Relaxed point defects in HgSb2O6 (P-31m)

Each is one defect in a periodic cell, named by the atoms that it adds and removes. Nearby atoms may have rearranged, and its site needn't be the most stable one. Unless it was free, the lattice is the bulk crystal's, which may come from another functional.

One O vacancy (Hg8O47Sb16, charge +2), loosely relaxed in r2SCAN:
71
Lattice="0 0 -9.8502 -5.2952 -9.1715 0 -10.5903 0 0" pbc="T T T"
O -8.639 -9.168 -8.474
O -6.248 -7.525 -8.5
O -14.197 -6.371 -8.519
O -8.871 -6.279 -8.5
O -11.237 -4.56 -8.486
O -5.945 -4.601 -8.487
O -3.578 -2.885 -8.498
O -8.9 -2.788 -8.517
O -0.955 -1.64 -8.499
O -11.572 -7.412 -8.419
O -6.278 -1.745 -8.418
Sb -7.924 -7.653 -7.4
Sb -5.296 -6.153 -7.432
Sb -10.49 -6.043 -7.395
Sb -5.2 -3.118 -7.394
Sb -10.589 -3.01 -7.43
Sb -2.629 -1.511 -7.399
Sb -13.143 -7.409 -7.237
Sb -7.849 -1.748 -7.236
O -12.651 -9.164 -6.545
O -4.506 -4.662 -6.357
O -9.797 -4.5 -6.357
O -7.248 -9.168 -6.309
O -14.877 -7.526 -6.346
O -9.588 -7.445 -6.314
O -6.926 -6.312 -6.329
O -12.219 -2.851 -6.328
O -4.294 -1.719 -6.312
O -9.583 -1.636 -6.342
O -12.134 -6.156 -6.201
O -6.841 -3.002 -6.2
Hg -10.534 -9.169 -4.885
Hg -0.049 0 -4.855
Hg -7.957 -4.667 -4.835
Hg -2.662 -4.502 -4.835
O -8.972 -6.309 -3.56
O -11.29 -4.584 -3.552
O -5.998 -4.587 -3.551
O -3.677 -2.864 -3.558
O -3.33 0 -3.568
O -11.599 -7.498 -3.532
O -6.308 -7.468 -3.545
O -3.658 -6.31 -3.536
O -8.95 -2.865 -3.533
O -6.305 -1.675 -3.531
O -1.014 -1.707 -3.544
O -8.631 -0.001 -3.543
Sb -7.979 -7.641 -2.468
Sb -10.626 -6.114 -2.462
Sb -5.319 -6.118 -2.461
Sb -10.614 -3.055 -2.46
Sb -5.331 -3.058 -2.461
Sb -2.684 -1.531 -2.468
Sb -13.266 -7.65 -2.442
Sb -7.97 -1.522 -2.44
O -9.639 -7.463 -1.381
O -4.351 -7.486 -1.36
O -12.286 -6.288 -1.372
O -6.984 -6.301 -1.383
O -9.935 -4.586 -1.382
O -4.638 -4.588 -1.384
O -6.988 -2.882 -1.367
O -1.688 -2.871 -1.38
O -9.647 -1.685 -1.36
O -4.345 -1.709 -1.382
O -2.057 -0.001 -1.373
O -7.329 0 -1.3
Hg -7.939 -4.595 -0.057
Hg -2.643 -4.572 -0.057
Hg -0.125 0.001 -0.125
Hg -10.572 -9.17 -0.024

One Sb vacancy (Hg8O48Sb15, charge -5), loosely relaxed in r2SCAN:
71
Lattice="0 0 -9.8502 -5.2952 -9.1715 0 -10.5903 0 0" pbc="T T T"
Hg -5.331 -9.077 -9.699
Hg -2.717 -4.673 -9.691
Hg -7.837 -4.603 -9.696
Hg -5.295 -0.003 -9.694
O -6.341 -7.517 -8.637
O -14.144 -6.336 -8.635
O -5.987 -4.508 -8.622
O -8.943 -6.289 -8.484
O -11.221 -4.593 -8.479
O -3.617 -2.873 -8.473
O -8.944 -2.836 -8.481
O -1.013 -1.745 -8.482
O -8.617 -0.018 -8.474
O -8.634 -9.144 -8.442
O -11.585 -7.493 -8.44
O -6.249 -1.712 -8.442
Sb -13.401 -7.54 -7.387
Sb -7.759 -7.546 -7.393
Sb -10.581 -6.162 -7.388
Sb -5.299 -3.263 -7.383
Sb -10.589 -3.056 -7.386
Sb -7.901 -1.503 -7.388
Sb -2.69 -1.507 -7.387
O -12.537 -9.142 -6.337
O -9.578 -7.491 -6.335
O -12.222 -6.281 -6.297
O -9.943 -4.59 -6.297
O -6.977 -2.859 -6.291
O -1.646 -2.844 -6.294
O -9.581 -1.733 -6.296
O -4.345 -1.707 -6.336
O -1.969 -0.025 -6.297
O -14.801 -7.492 -6.122
O -7.025 -6.339 -6.142
O -4.631 -4.496 -6.121
Hg -10.585 -9.168 -5.081
Hg -5.256 -9.05 -5.096
Hg -7.858 -4.671 -5.087
Hg -2.761 -4.613 -5.087
O -11.567 -7.479 -3.548
O -6.274 -7.49 -3.512
O -14.203 -6.265 -3.506
O -8.946 -6.299 -3.542
O -11.302 -4.582 -3.542
O -6.005 -4.576 -3.507
O -8.917 -2.904 -3.539
O -3.637 -2.859 -3.537
O -6.274 -1.689 -3.546
O -0.97 -1.679 -3.539
O -8.606 -0.007 -3.539
O -3.347 0.001 -3.549
Sb -13.234 -7.643 -2.462
Sb -7.95 -7.644 -2.464
Sb -10.591 -6.111 -2.464
Sb -5.298 -6.112 -2.457
Sb -10.593 -3.056 -2.464
Sb -5.3 -3.049 -2.459
Sb -7.946 -1.528 -2.463
Sb -2.649 -1.528 -2.463
O -14.908 -7.492 -1.41
O -9.617 -7.479 -1.379
O -12.234 -6.301 -1.384
O -6.981 -6.274 -1.409
O -9.884 -4.582 -1.385
O -4.598 -4.575 -1.404
O -6.962 -2.855 -1.381
O -1.679 -2.908 -1.385
O -9.627 -1.678 -1.384
O -4.321 -1.687 -1.376
O -7.25 0.001 -1.377
O -1.992 -0.01 -1.387

One Sb vacancy (Hg8O48Sb15, charge -4, atomic moments summing to 0.9 μB), loosely relaxed in r2SCAN:
71
Lattice="0 0 -9.8502 -5.2952 -9.1715 0 -10.5903 0 0" pbc="T T T"
Hg -5.329 -9.089 -9.723
Hg -2.704 -4.656 -9.72
Hg -7.848 -4.601 -9.721
Hg -5.297 -0.007 -9.721
O -6.325 -7.517 -8.629
O -14.145 -6.326 -8.62
O -5.988 -4.514 -8.595
O -8.937 -6.288 -8.491
O -11.229 -4.594 -8.476
O -3.617 -2.882 -8.467
O -8.934 -2.849 -8.477
O -1.007 -1.742 -8.481
O -8.615 -0.016 -8.471
O -8.635 -9.154 -8.448
O -11.587 -7.488 -8.448
O -6.247 -1.726 -8.441
Sb -13.375 -7.555 -7.387
Sb -7.777 -7.568 -7.416
Sb -10.575 -6.156 -7.39
Sb -5.289 -3.237 -7.362
Sb -10.586 -3.057 -7.386
Sb -7.903 -1.508 -7.384
Sb -2.681 -1.515 -7.387
O -12.543 -9.14 -6.327
O -9.564 -7.487 -6.336
O -12.221 -6.282 -6.301
O -9.925 -4.591 -6.301
O -12.236 -2.853 -6.294
O -6.975 -2.863 -6.284
O -9.585 -1.724 -6.298
O -4.338 -1.704 -6.327
O -1.963 -0.023 -6.305
O -7.025 -6.339 -6.166
O -14.81 -7.49 -6.138
O -4.627 -4.513 -6.129
Hg -10.583 -9.165 -5.054
Hg -5.265 -9.066 -5.068
Hg -7.866 -4.662 -5.061
Hg -2.752 -4.607 -5.063
O -8.643 -9.17 -3.55
O -11.57 -7.476 -3.547
O -6.277 -7.484 -3.519
O -8.942 -6.294 -3.546
O -3.618 -6.267 -3.512
O -11.303 -4.581 -3.544
O -6.007 -4.577 -3.51
O -8.921 -2.901 -3.539
O -3.64 -2.862 -3.538
O -6.279 -1.688 -3.542
O -0.975 -1.678 -3.541
O -8.615 -0.004 -3.542
Sb -13.238 -7.642 -2.462
Sb -7.953 -7.644 -2.464
Sb -10.593 -6.107 -2.466
Sb -5.298 -6.112 -2.457
Sb -10.597 -3.053 -2.464
Sb -5.302 -3.048 -2.458
Sb -7.953 -1.526 -2.461
Sb -2.652 -1.528 -2.464
O -12.549 -9.17 -1.378
O -14.908 -7.487 -1.404
O -9.62 -7.476 -1.383
O -12.241 -6.296 -1.383
O -6.982 -6.273 -1.405
O -9.888 -4.58 -1.386
O -4.605 -4.575 -1.397
O -6.966 -2.861 -1.378
O -1.682 -2.905 -1.384
O -9.63 -1.676 -1.381
O -4.323 -1.687 -1.375
O -1.991 -0.007 -1.386

One interstitial O atom (Hg8O49Sb16, charge -2), loosely relaxed in r2SCAN:
73
Lattice="0 0 -9.8502 -5.2952 -9.1715 0 -10.5903 0 0" pbc="T T T"
Hg -10.665 -9.153 -9.761
Hg -13.169 -4.695 -9.76
Hg -7.873 -4.475 -9.762
O -11.633 -6.944 -8.731
O -6.341 -2.229 -8.732
O -8.807 -6.225 -8.481
O -5.856 -4.765 -8.456
O -11.154 -4.409 -8.451
O -3.511 -2.948 -8.484
O -3.237 0.001 -8.48
O -6.21 -7.55 -8.431
O -14.142 -6.369 -8.444
O -8.848 -2.808 -8.441
O -11.508 -1.625 -8.431
O -8.672 -0.001 -8.418
O -11.511 -9.17 -7.751
Sb -10.518 -6.008 -7.452
Sb -5.224 -3.164 -7.457
Sb -13.015 -7.727 -7.41
Sb -7.896 -7.642 -7.387
Sb -2.603 -1.53 -7.388
Sb -7.72 -1.449 -7.412
Sb -5.178 -6.225 -7.345
Sb -10.475 -2.947 -7.343
O -9.57 -7.411 -6.363
O -4.277 -1.761 -6.367
O -14.762 -7.469 -6.262
O -12.118 -6.325 -6.287
O -6.879 -6.333 -6.283
O -4.523 -4.628 -6.295
O -9.822 -4.544 -6.291
O -6.822 -2.853 -6.289
O -12.176 -2.839 -6.281
O -9.468 -1.7 -6.262
O -1.975 -0.001 -6.252
O -7.598 -0.007 -5.908
Hg -10.723 -9.17 -5.111
Hg -15.835 -9.169 -5.036
Hg -13.225 -4.621 -4.968
Hg -7.928 -4.547 -4.968
O -8.741 -9.17 -3.575
O -9.005 -6.288 -3.565
O -3.73 -6.291 -3.551
O -11.35 -4.59 -3.578
O -6.053 -4.578 -3.579
O -9.026 -2.878 -3.551
O -3.71 -2.881 -3.565
O -14.105 -9.17 -3.469
O -11.664 -7.482 -3.543
O -6.352 -7.471 -3.545
O -6.37 -1.689 -3.544
O -1.058 -1.698 -3.545
Sb -13.335 -7.64 -2.472
Sb -8.03 -7.648 -2.487
Sb -10.666 -6.127 -2.481
Sb -5.389 -6.103 -2.462
Sb -10.685 -3.064 -2.462
Sb -5.371 -3.043 -2.48
Sb -8.04 -1.529 -2.472
Sb -2.735 -1.521 -2.486
O -7.336 -9.17 -1.409
O -9.698 -7.495 -1.397
O -4.391 -7.432 -1.356
O -7.06 -6.274 -1.391
O -12.363 -6.244 -1.443
O -9.998 -4.6 -1.401
O -4.703 -4.57 -1.4
O -7.069 -2.926 -1.445
O -1.764 -2.895 -1.39
O -9.687 -1.736 -1.357
O -4.403 -1.675 -1.397
O -7.363 0.001 -1.387
Hg -10.568 0 -0.002

One interstitial Sb atom (Hg8O48Sb17, charge +5), loosely relaxed in r2SCAN:
73
Lattice="0 0 -9.8502 -5.2952 -9.1715 0 -10.5903 0 0" pbc="T T T"
Hg -0.314 -0.183 -9.845
O -13.872 -9.006 -8.505
O -11.747 -7.514 -8.5
O -6.247 -7.518 -8.462
O -14.103 -6.42 -8.498
O -8.959 -6.324 -8.527
O -11.327 -4.6 -8.462
O -5.943 -4.605 -8.529
O -8.939 -2.848 -8.531
O -3.659 -2.812 -8.472
O -1.043 -1.773 -8.471
O -6.264 -1.661 -8.464
O -3.252 -0.023 -8.471
Sb -7.967 -7.645 -7.398
Sb -10.558 -6.066 -7.397
Sb -5.362 -6.119 -7.399
Sb -5.293 -3.085 -7.401
Sb -10.577 -3.047 -7.399
Sb -7.917 -1.592 -7.4
Sb -2.652 -1.536 -7.32
Sb -13.241 -7.649 -6.974
O -9.695 -7.519 -6.39
O -4.536 -4.643 -6.394
O -9.606 -1.612 -6.393
O -7.314 -9.154 -6.271
O -7.007 -6.282 -6.327
O -9.876 -4.56 -6.326
O -12.21 -2.86 -6.27
O -6.954 -2.935 -6.327
O -4.315 -1.767 -6.272
O -4.391 -7.437 -6.215
O -12.185 -6.248 -6.216
O -7.258 -0.093 -6.22
Hg -7.94 -4.584 -4.926
Hg -2.651 -4.409 -4.926
Hg -5.145 -0.089 -4.926
Hg -0.152 -0.085 -4.925
O -8.574 -9.135 -3.582
O -11.494 -7.421 -3.631
O -3.7 -6.231 -3.636
O -3.677 -2.844 -3.581
O -11.574 -1.751 -3.583
O -8.626 -0.076 -3.636
O -6.191 -7.504 -3.459
O -8.878 -6.264 -3.526
O -11.351 -4.628 -3.457
O -6.011 -4.546 -3.523
O -8.935 -2.918 -3.525
O -6.281 -1.6 -3.461
Sb -13.236 -7.633 -2.876
Sb -7.919 -7.63 -2.453
Sb -10.522 -6.103 -2.452
Sb -5.328 -6.052 -2.453
Sb -10.594 -3.069 -2.453
Sb -5.309 -3.033 -2.453
Sb -7.971 -1.576 -2.453
Sb -2.646 -1.518 -2.533
O -14.729 -7.503 -1.354
O -9.636 -7.499 -1.388
O -4.559 -4.586 -1.389
O -1.636 -2.793 -1.381
O -4.257 -1.755 -1.382
O -9.626 -1.642 -1.389
O -2.044 -0.009 -1.382
O -12.603 -8.997 -1.35
O -12.376 -6.411 -1.344
O -6.927 -6.309 -1.322
O -9.946 -4.589 -1.321
O -6.949 -2.832 -1.324
Sb -13.242 -7.642 0
Hg -7.943 -4.585 -0.001
Hg -2.64 -4.225 -0.007
Hg -4.988 -0.175 -0.001

One interstitial Sb atom (Hg8O48Sb17, charge +4, atomic moments summing to 0.9 μB), loosely relaxed in r2SCAN:
73
Lattice="0 0 -9.8502 -5.2952 -9.1715 0 -10.5903 0 0" pbc="T T T"
Sb -10.614 -9.17 -9.757
Hg -7.968 -4.585 -9.758
Hg -2.672 -4.586 -9.759
Hg -0.024 0 -9.758
O -13.889 -9.164 -8.494
O -8.98 -6.332 -8.501
O -3.687 -2.825 -8.49
O -8.88 -9.163 -8.387
O -11.483 -7.661 -8.388
O -6.303 -7.449 -8.444
O -3.665 -6.286 -8.446
O -11.289 -4.572 -8.447
O -5.995 -4.577 -8.44
O -8.958 -2.867 -8.44
O -1.012 -1.705 -8.443
O -6.189 -1.494 -8.382
Sb -13.323 -7.63 -7.368
Sb -7.932 -7.584 -7.368
Sb -10.589 -6.05 -7.371
Sb -5.296 -3.099 -7.361
Sb -2.641 -1.569 -7.364
Sb -8.027 -1.524 -7.362
Sb -5.322 -6.104 -7.331
Sb -10.617 -3.049 -7.33
O -7.341 -9.161 -6.341
O -4.37 -7.484 -6.267
O -12.252 -6.327 -6.344
O -6.994 -6.234 -6.265
O -9.891 -4.563 -6.269
O -4.599 -4.592 -6.264
O -1.697 -2.917 -6.264
O -6.955 -2.819 -6.331
O -9.668 -1.666 -6.262
O -12.763 -9.16 -6.193
Hg -10.618 -9.159 -6.177
O -9.542 -7.302 -6.2
O -4.248 -1.846 -6.189
Hg -7.967 -4.585 -4.833
Hg -2.672 -4.585 -4.833
Hg -0.025 0.001 -4.833
O -11.687 -7.326 -3.479
O -6.391 -1.867 -3.466
Hg -5.314 -0.011 -3.484
O -3.17 -0.011 -3.473
O -6.267 -7.504 -3.404
O -3.648 -6.254 -3.403
O -11.336 -4.579 -3.404
O -6.042 -4.607 -3.397
O -8.94 -2.936 -3.401
O -0.973 -1.687 -3.399
O -8.979 -6.352 -3.335
O -3.682 -2.843 -3.322
O -8.594 -0.009 -3.327
Sb -13.294 -7.602 -2.305
Sb -7.908 -7.647 -2.304
Sb -10.639 -6.073 -2.307
Sb -5.318 -6.122 -2.336
Sb -10.613 -3.068 -2.336
Sb -5.344 -3.12 -2.295
Sb -8.001 -1.586 -2.299
Sb -2.61 -1.54 -2.298
O -9.745 -7.676 -1.283
O -4.451 -1.508 -1.277
O -7.055 -0.007 -1.281
O -4.331 -7.466 -1.224
O -12.248 -6.347 -1.177
O -6.976 -6.304 -1.227
O -9.94 -4.595 -1.228
O -4.645 -4.599 -1.22
O -1.679 -2.885 -1.22
O -6.954 -2.838 -1.165
O -9.631 -1.723 -1.224
O -2.045 -0.006 -1.172

O in place of one Hg atom (Hg7O49Sb16, charge +2), loosely relaxed in r2SCAN:
72
Lattice="0 0 -9.8502 -5.2952 -9.1715 0 -10.5903 0 0" pbc="T T T"
O -9.283 -0.183 -9.225
O -6.343 -7.587 -8.495
O -14.283 -6.451 -8.495
O -8.972 -6.376 -8.477
O -11.327 -4.683 -8.457
O -6.056 -4.673 -8.488
O -3.682 -2.97 -8.514
O -8.995 -2.918 -8.503
O -3.468 -0.086 -8.463
O -11.652 -7.516 -8.387
O -6.385 -1.851 -8.386
O -1.067 -1.82 -8.442
Sb -7.978 -7.744 -7.424
Sb -5.399 -6.25 -7.447
Sb -10.571 -6.161 -7.362
Sb -5.292 -3.201 -7.39
Sb -10.692 -3.141 -7.388
Sb -2.724 -1.605 -7.41
Sb -13.248 -7.5 -7.23
Sb -7.96 -1.843 -7.224
O -7.499 -0.087 -6.562
O -4.605 -4.75 -6.377
O -4.373 -7.572 -6.286
O -9.639 -7.544 -6.283
O -7.008 -6.404 -6.303
O -9.892 -4.617 -6.327
O -1.762 -2.99 -6.273
O -9.673 -1.801 -6.291
O -4.364 -1.836 -6.303
O -2.053 -0.101 -6.316
O -12.222 -6.267 -6.179
O -6.942 -3.091 -6.171
Hg -10.434 -9.159 -4.894
Hg -5.386 -9.126 -4.878
Hg -2.683 -4.488 -4.865
Hg -7.899 -4.733 -4.847
O -13.826 -9.058 -3.56
O -3.54 -6.118 -3.55
O -11.208 -4.526 -3.553
O -5.891 -4.471 -3.556
O -6.179 -1.574 -3.586
O -0.937 -1.616 -3.559
O -8.533 -9.07 -3.541
O -11.499 -7.408 -3.506
O -6.236 -7.343 -3.535
O -8.876 -6.234 -3.525
O -3.56 -2.766 -3.51
O -8.889 -2.736 -3.48
Sb -13.174 -7.524 -2.463
Sb -5.249 -6.005 -2.459
Sb -10.581 -2.989 -2.489
Sb -5.231 -2.96 -2.453
Sb -7.824 -1.394 -2.502
Sb -7.869 -7.575 -2.398
Sb -10.528 -6.04 -2.437
Sb -2.586 -1.401 -2.408
O -14.846 -7.373 -1.452
O -6.922 -6.144 -1.384
O -9.851 -4.473 -1.376
O -4.575 -4.49 -1.356
O -12.195 -2.799 -1.388
O -6.908 -2.757 -1.409
O -9.55 -1.58 -1.367
O -4.282 -1.601 -1.364
O -12.526 -9.07 -1.319
O -7.221 -9.083 -1.333
O -9.548 -7.36 -1.344
O -12.194 -6.192 -1.349
O -10.102 -0.37 -0.233
Hg -10.571 -9.129 -0.008
Hg -7.941 -4.592 -0.021
Hg -2.628 -4.552 -0.034

O in place of one Hg atom (Hg7O49Sb16, charge -2), loosely relaxed in r2SCAN:
72
Lattice="0 0 -9.8502 -5.2952 -9.1715 0 -10.5903 0 0" pbc="T T T"
O -11.023 -0.757 -9.154
O -1.081 -1.87 -8.579
O -13.786 -9.126 -8.514
O -11.542 -7.455 -8.464
O -6.307 -7.329 -8.513
O -8.924 -6.261 -8.472
O -5.981 -4.551 -8.465
O -6.256 -1.687 -8.472
O -8.668 -9.161 -8.429
O -3.586 -6.211 -8.434
O -11.258 -4.598 -8.435
O -8.896 -2.917 -8.43
O -3.648 -2.876 -8.434
Sb -13.23 -7.636 -7.402
Sb -7.891 -7.618 -7.426
Sb -10.568 -6.131 -7.371
Sb -5.294 -6.102 -7.402
Sb -5.321 -3.046 -7.371
Sb -7.949 -1.472 -7.427
Sb -10.551 -3.089 -7.338
Sb -2.695 -1.51 -7.336
O -12.544 -9.154 -6.267
O -7.193 -9.16 -6.34
O -9.554 -7.464 -6.308
O -4.305 -7.455 -6.318
O -12.23 -6.303 -6.288
O -6.95 -6.268 -6.266
O -9.897 -4.605 -6.256
O -4.639 -4.571 -6.288
O -1.667 -2.888 -6.302
O -6.983 -2.834 -6.309
O -4.336 -1.701 -6.256
O -9.633 -1.637 -6.341
Hg -10.628 -9.142 -4.897
Hg -5.278 -9.142 -4.89
Hg -7.897 -4.605 -4.898
Hg -2.659 -4.607 -4.911
O -6.292 -7.469 -3.56
O -14.225 -6.297 -3.567
O -8.953 -6.321 -3.556
O -8.919 -2.921 -3.605
O -11.582 -1.721 -3.562
O -6.289 -1.744 -3.556
O -8.616 -0.013 -3.56
O -3.362 -0.015 -3.602
O -11.607 -7.457 -3.545
O -11.273 -4.585 -3.545
O -5.947 -4.61 -3.545
O -3.627 -2.885 -3.544
Sb -7.957 -7.67 -2.468
Sb -10.606 -6.12 -2.462
Sb -10.578 -3.051 -2.459
Sb -5.289 -3.075 -2.462
Sb -7.955 -1.556 -2.47
Sb -2.644 -1.517 -2.457
Sb -13.268 -7.658 -2.438
Sb -5.291 -6.148 -2.438
O -14.891 -7.451 -1.375
O -9.633 -7.477 -1.384
O -12.259 -6.294 -1.371
O -7 -6.26 -1.424
O -9.911 -4.604 -1.385
O -4.614 -4.594 -1.371
O -12.271 -2.917 -1.402
O -6.951 -2.911 -1.386
O -9.566 -1.768 -1.403
O -4.324 -1.717 -1.384
O -7.215 -0.023 -1.424
O -2.037 0.001 -1.401
Hg -10.594 -9.169 -0.012
Hg -7.938 -4.588 -0.012
Hg -2.643 -4.579 -0.008

O in place of one Hg atom (Hg7O49Sb16, charge -1, atomic moments summing to 0.8 μB), loosely relaxed in r2SCAN:
72
Lattice="0 0 -9.8502 -5.2952 -9.1715 0 -10.5903 0 0" pbc="T T T"
O -0.413 -0.716 -9.219
O -11.591 -1.736 -8.561
O -13.812 -9.122 -8.474
O -11.54 -7.424 -8.468
O -6.287 -7.351 -8.474
O -8.916 -6.228 -8.475
O -5.953 -4.535 -8.466
O -6.23 -1.665 -8.474
O -8.638 -9.128 -8.444
O -14.173 -6.207 -8.44
O -11.233 -4.544 -8.444
O -8.879 -2.874 -8.442
O -3.613 -2.829 -8.444
Sb -13.217 -7.615 -7.394
Sb -7.897 -7.577 -7.408
Sb -10.567 -6.104 -7.375
Sb -5.279 -6.084 -7.394
Sb -5.294 -3.033 -7.373
Sb -7.906 -1.457 -7.406
Sb -10.497 -3.082 -7.336
Sb -2.714 -1.461 -7.337
O -12.208 -2.803 -6.389
O -12.518 -9.13 -6.262
O -7.2 -9.14 -6.339
O -14.883 -7.437 -6.312
O -9.56 -7.441 -6.313
O -12.23 -6.263 -6.293
O -6.94 -6.236 -6.263
O -9.884 -4.591 -6.251
O -4.6 -4.553 -6.292
O -6.957 -2.829 -6.312
O -9.608 -1.635 -6.338
O -4.326 -1.685 -6.25
Hg -10.634 -9.144 -4.872
Hg -5.279 -9.143 -4.874
Hg -13.264 -4.632 -4.891
Hg -7.896 -4.611 -4.873
O -6.31 -7.493 -3.553
O -8.972 -6.35 -3.552
O -3.656 -6.332 -3.562
O -11.298 -4.613 -3.558
O -8.935 -2.939 -3.608
O -3.64 -2.918 -3.558
O -6.308 -1.773 -3.551
O -1.01 -1.75 -3.575
O -8.633 -0.04 -3.551
O -3.372 -0.035 -3.608
O -11.629 -7.481 -3.54
O -5.959 -4.638 -3.54
Sb -7.975 -7.694 -2.463
Sb -10.625 -6.147 -2.465
Sb -10.597 -3.083 -2.476
Sb -5.305 -3.102 -2.465
Sb -7.972 -1.584 -2.464
Sb -2.665 -1.546 -2.476
Sb -13.289 -7.681 -2.427
Sb -5.303 -6.176 -2.428
O -9.649 -7.503 -1.376
O -4.32 -7.482 -1.362
O -12.273 -6.318 -1.366
O -7.011 -6.298 -1.411
O -9.933 -4.63 -1.395
O -4.629 -4.615 -1.367
O -6.967 -2.936 -1.376
O -1.688 -2.925 -1.397
O -9.594 -1.802 -1.407
O -4.336 -1.745 -1.394
O -7.246 -0.051 -1.41
O -2.053 -0.037 -1.409
Hg -7.936 -4.596 -0.03
Hg -2.651 -4.593 -0.023
Hg -5.308 -0.001 -0.03

O in place of one Sb atom (Hg8O49Sb15, charge +1, atomic moments summing to 1.7 μB), loosely relaxed in r2SCAN:
72
Lattice="0 0 -9.8502 -5.2952 -9.1715 0 -10.5903 0 0" pbc="T T T"
Hg -13.196 -4.584 -9.83
Hg -5.33 -0.019 -9.846
O -6.146 -7.62 -8.662
O -8.805 -6.373 -8.573
O -13.994 -6.33 -8.561
O -11.418 -7.561 -8.48
O -11.11 -4.652 -8.46
O -8.771 -2.957 -8.459
O -11.453 -1.812 -8.502
O -3.185 -0.119 -8.5
O -3.5 -3.035 -8.402
O -6.113 -1.877 -8.421
O -8.457 -0.075 -8.439
O -6.016 -4.738 -8.219
Sb -7.761 -7.72 -7.541
Sb -13.118 -7.683 -7.395
Sb -10.421 -6.187 -7.401
O -5.718 -5.843 -7.367
Sb -10.441 -3.122 -7.382
Sb -7.784 -1.6 -7.364
Sb -2.491 -1.607 -7.383
Sb -5.131 -3.146 -7.231
O -6.827 -6.149 -6.549
O -9.344 -7.492 -6.35
O -1.755 -0.017 -6.365
O -12.084 -6.36 -6.332
O -9.738 -4.651 -6.304
O -12.083 -2.911 -6.27
O -9.458 -1.77 -6.304
O -4.124 -1.746 -6.264
O -7.091 -0.045 -6.287
O -14.722 -7.611 -6.217
O -6.812 -2.902 -6.197
O -4.425 -4.594 -6.099
Hg -10.6 -9.139 -4.92
Hg -13.212 -4.545 -4.883
Hg -10.586 -0.032 -4.925
Hg -7.996 -4.496 -4.843
O -8.789 -9.121 -3.576
O -6.431 -7.386 -3.575
O -9.085 -6.232 -3.579
O -11.414 -4.526 -3.568
O -14.09 -9.118 -3.548
O -11.74 -7.398 -3.528
O -3.776 -6.218 -3.527
O -6.144 -4.518 -3.527
O -9.087 -2.796 -3.509
O -3.793 -2.824 -3.504
O -6.425 -1.658 -3.506
O -1.139 -1.646 -3.532
Sb -13.396 -7.573 -2.454
Sb -8.087 -7.578 -2.497
Sb -10.731 -6.066 -2.471
Sb -5.446 -6.056 -2.456
Sb -10.75 -2.991 -2.453
Sb -2.807 -1.468 -2.456
Sb -5.451 -3.006 -2.418
Sb -8.079 -1.466 -2.438
O -12.721 -9.099 -1.383
O -7.42 -9.106 -1.414
O -9.743 -7.409 -1.402
O -4.468 -7.421 -1.38
O -12.403 -6.202 -1.36
O -7.121 -6.229 -1.39
O -10.082 -4.528 -1.4
O -1.82 -2.83 -1.37
O -4.789 -4.536 -1.347
O -7.115 -2.818 -1.329
O -9.753 -1.645 -1.34
O -4.462 -1.633 -1.338
Hg -8.055 -4.587 -0.075
Hg -10.618 -0.052 -0.033

O in place of one Sb atom (Hg8O49Sb15, charge +3), loosely relaxed in r2SCAN:
72
Lattice="0 0 -9.8502 -5.2952 -9.1715 0 -10.5903 0 0" pbc="T T T"
Hg -13.264 -4.726 -9.792
Hg -0.05 -0.051 -9.84
O -6.286 -4.726 -8.676
O -6.278 -7.853 -8.597
O -11.6 -7.676 -8.47
O -14.206 -6.319 -8.5
O -11.213 -4.853 -8.502
O -3.755 -3.257 -8.484
O -8.997 -3.036 -8.542
O -11.735 -2.043 -8.454
O -6.409 -1.825 -8.494
O -3.466 -0.338 -8.495
O -8.822 -0.094 -8.506
O -8.873 -6.548 -8.41
Sb -5.527 -3.329 -7.555
Sb -7.903 -7.999 -7.528
Sb -13.387 -7.67 -7.432
Sb -10.563 -6.358 -7.36
Sb -10.665 -3.32 -7.397
Sb -2.791 -1.868 -7.37
Sb -8.061 -1.627 -7.428
O -5.631 -6.2 -6.804
O -7.118 -3.043 -6.359
O -9.725 -1.89 -6.385
O -7.434 -0.084 -6.378
O -9.549 -7.734 -6.284
O -12.247 -6.481 -6.31
O -9.913 -4.793 -6.299
O -12.348 -3.197 -6.267
O -4.459 -2.164 -6.334
O -2.067 -0.31 -6.333
O -14.97 -7.633 -6.169
O -6.857 -6.53 -6.244
O -5.184 -5.035 -6.21
Hg -10.563 -9.153 -4.959
Hg -13.166 -4.626 -4.886
Hg -10.538 -0.023 -4.936
Hg -7.996 -4.446 -4.847
O -8.835 -6.092 -3.56
O -3.548 -6.023 -3.579
O -5.927 -4.345 -3.554
O -0.892 -1.493 -3.55
O -6.199 -1.43 -3.604
O -8.514 -8.968 -3.481
O -13.854 -8.927 -3.536
O -11.501 -7.235 -3.512
O -6.195 -7.237 -3.483
O -11.115 -4.375 -3.472
O -8.87 -2.599 -3.481
O -3.563 -2.648 -3.546
Sb -13.172 -7.393 -2.467
Sb -5.227 -5.845 -2.45
Sb -5.231 -2.822 -2.492
Sb -7.858 -1.252 -2.458
Sb -7.857 -7.431 -2.438
Sb -10.482 -5.928 -2.435
Sb -10.509 -2.835 -2.412
Sb -2.57 -1.352 -2.447
O -12.487 -8.919 -1.362
O -9.502 -7.256 -1.357
O -4.226 -7.188 -1.408
O -12.171 -6.051 -1.357
O -6.939 -6.007 -1.361
O -4.549 -4.33 -1.389
O -1.582 -2.687 -1.37
O -6.882 -2.598 -1.42
O -4.258 -1.468 -1.372
O -7.128 -8.989 -1.345
O -9.734 -4.379 -1.329
O -9.569 -1.42 -1.317
Hg -10.612 -9.159 -0.001
Hg -7.976 -4.491 -0.032
